Relaxed surfaces of GaMn3Co4 (R-3m)

Miller indices refer to the conventional cell with roughly a = 4.0 Å, c = 19.7 Å. A slab's termination, or an adsorbate's site, needn't be the most stable one. Unless it was free, the lattice is the bulk crystal's, which may come from another functional.

A (0001) slab with Co4Ga3Mn2 beyond the crystal's formula (Co8Ga4Mn5, net moment 3.3 μB), relaxed in r2SCAN:
17
Lattice="4.0518 0 0 -2.0259 3.509 0 0 0 27.5035" pbc="T T F"
Ga 0 0 7.263
Co 2.026 1.17 7.949
Mn 0 2.339 8.707
Co 0 0 9.673
Ga 2.026 1.17 10.447
Co 0 2.339 11.23
Mn 0 0 12.148
Co 2.026 1.17 12.918
Mn 0 2.339 13.752
Co 0 0 14.586
Mn 2.026 1.17 15.355
Co 0 2.339 16.274
Ga 0 0 17.056
Co 2.026 1.17 17.831
Mn 0 2.339 18.797
Co 0 0 19.555
Ga 2.026 1.17 20.241

A (0001) slab with Co2Ga3 beyond the crystal's formula (Co10Ga5Mn6), relaxed in r2SCAN:
21
Lattice="4.0518 0 0 -2.0259 3.509 0 0 0 30.892" pbc="T T F"
Ga 0 0 7.187
Co 2.026 1.17 7.998
Ga 0 2.339 8.938
Co 0 0 9.659
Mn 2.026 1.17 10.491
Co 0 2.339 11.349
Mn 0 0 12.145
Co 2.026 1.17 12.974
Mn 0 2.339 13.762
Co 0 0 14.635
Ga 2.026 1.17 15.446
Co 0 2.339 16.256
Mn 0 0 17.13
Co 2.026 1.17 17.917
Mn 0 2.339 18.747
Co 0 0 19.542
Mn 2.026 1.17 20.4
Co 0 2.339 21.233
Ga 0 0 21.954
Co 2.026 1.17 22.893
Ga 0 2.339 23.704

A (0001) slab with Co2Ga2Mn beyond the crystal's formula (Co10Ga4Mn7, net moment 7.1 μB), relaxed in r2SCAN:
21
Lattice="4.0518 0 0 -2.0259 3.509 0 0 0 30.7269" pbc="T T F"
Ga 0 2.339 7.222
Co 0 0 7.835
Mn 2.026 1.17 8.741
Co 0 2.339 9.603
Mn 0 0 10.354
Co 2.026 1.17 11.222
Ga 0 2.339 12.074
Co 0 0 12.866
Mn 2.026 1.17 13.748
Co 0 2.339 14.534
Mn 0 0 15.363
Co 2.026 1.17 16.192
Mn 0 2.339 16.978
Co 0 0 17.861
Ga 2.026 1.17 18.653
Co 0 2.339 19.505
Mn 0 0 20.372
Co 2.026 1.17 21.124
Mn 0 2.339 21.986
Co 0 0 22.892
Ga 2.026 1.17 23.505

A (0001) slab with Ga beyond the crystal's formula (Co8Ga3Mn6), relaxed in r2SCAN:
17
Lattice="4.0518 0 0 -2.0259 3.509 0 0 0 27.5035" pbc="T T F"
Ga 0 2.339 7.289
Co 0 0 7.879
Mn 2.026 1.17 8.807
Co 0 2.339 9.652
Mn 0 0 10.447
Co 2.026 1.17 11.267
Mn 0 2.339 12.069
Co 0 0 12.956
Ga 2.026 1.17 13.75
Co 0 2.339 14.544
Mn 0 0 15.432
Co 2.026 1.17 16.234
Mn 0 2.339 17.054
Co 0 0 17.849
Mn 2.026 1.17 18.694
Co 0 2.339 19.624
Ga 0 0 20.215

A (0001) slab with Co6Ga3Mn beyond the crystal's formula (Co26Ga8Mn16, net moment 22 μB), relaxed in r2SCAN:
50
Lattice="4.0518 0 0 0 7.0179 0 0 0 35.7313" pbc="T T F"
Ga 2.026 1.149 8.11
Ga 0 4.689 8.114
Co 0 2.329 8.721
Co 2.026 5.842 8.785
Co 0 0.013 9.536
Mn 2.026 3.499 9.624
Co 2.026 1.159 10.484
Co 0 4.701 10.472
Mn 0 2.345 11.246
Mn 2.026 5.841 11.262
Co 0 0.002 12.015
Co 2.026 3.509 12.072
Mn 2.026 1.171 12.885
Mn 0 4.679 12.885
Co 0 2.337 13.749
Co 2.026 5.852 13.749
Ga 0 0.001 14.554
Ga 2.026 3.509 14.555
Co 2.026 1.169 15.356
Co 0 4.682 15.356
Mn 0 2.34 16.256
Mn 2.026 5.849 16.258
Co 0 0 17.031
Co 2.026 3.509 17.03
Mn 2.026 1.17 17.866
Mn 0 4.679 17.866
Co 0 2.339 18.7
Co 2.026 5.848 18.701
Mn 0 0 19.475
Mn 2.026 3.508 19.473
Co 2.026 1.171 20.375
Co 0 4.675 20.375
Ga 0 2.338 21.178
Ga 2.026 5.848 21.176
Co 0 0.002 21.982
Co 2.026 3.505 21.982
Mn 2.026 1.169 22.847
Mn 0 4.678 22.846
Co 0 2.337 23.717
Co 2.026 5.848 23.659
Mn 2.026 3.516 24.469
Mn 0 7.012 24.486
Co 2.026 1.181 25.248
Co 0 4.656 25.259
Mn 2.026 5.858 26.107
Co 0 2.327 26.196
Co 2.026 3.515 26.946
Co 0 0.01 27.01
Ga 2.026 1.19 27.622
Ga 0 4.668 27.617
